Relaxed crystal structures

Tl3NdSe3 (P21/m), relaxed in r2SCAN+rVV10:
{"group": "P2_1/m", "cell": {"a": 8.888, "b": 4.297, "c": 12.262, "beta": 99.16}, "sites": [["Tl", "2e", 0.0974, 0.25, 0.3503], ["Tl", "2e", 0.1907, 0.25, 0.8517], ["Tl", "2e", 0.6737, 0.25, 0.8892], ["Nd", "2e", 0.608, 0.25, 0.382], ["Se", "2e", 0.1631, 0.25, 0.6019], ["Se", "2e", 0.5694, 0.25, 0.1409], ["Se", "2e", 0.6247, 0.25, 0.6258]]}

In3GaSe3 (Pnnm), relaxed in r2SCAN+rVV10:
{"group": "Pnnm", "cell": {"a": 15.267, "b": 12.25, "c": 3.977}, "sites": [["In", "4g", 0.7164, 0.3401, 0], ["In", "4g", 0.8212, 0.5276, 0], ["Ga", "4g", 0.9604, 0.6519, 0], ["In", "4g", 0.4275, 0.3957, 0], ["Se", "4g", 0.9021, 0.8431, 0], ["Se", "4g", 0.7728, 0.1368, 0], ["Se", "4g", 0.4418, 0.153, 0]]}

KMo3Se3 (P63/m), relaxed in r2SCAN+rVV10:
{"group": "P6_3/m", "cell": {"a": 9.038, "c": 4.48}, "sites": [["K", "2c", "1/3", "2/3", 0.25], ["Mo", "6h", 0.0324, 0.182, 0.25], ["Se", "6h", 0.3641, 0.2985, 0.25]]}

In3Se3S (P-3m1), relaxed in r2SCAN+rVV10:
{"group": "P-3m1", "cell": {"a": 4.007, "c": 27.696}, "sites": [["In", "2c", 0, 0, 0.0503], ["In", "2c", 0, 0, 0.2544], ["In", "2d", "1/3", "2/3", 0.3977], ["S", "2d", "1/3", "2/3", 0.3114], ["Se", "2d", "1/3", "2/3", 0.0964], ["Se", "2d", "1/3", "2/3", 0.7932], ["Se", "2d", "1/3", "2/3", 0.5573]]}

In3Se3S (P-3m1), relaxed in r2SCAN+rVV10:
{"group": "P-3m1", "cell": {"a": 3.94, "c": 26.988}, "sites": [["In", "2c", 0, 0, 0.0517], ["In", "2d", "1/3", "2/3", 0.2561], ["In", "2c", 0, 0, 0.3941], ["S", "2d", "1/3", "2/3", 0.0935], ["Se", "2c", 0, 0, 0.2065], ["Se", "2d", "1/3", "2/3", 0.6748], ["Se", "2d", "1/3", "2/3", 0.4439]]}
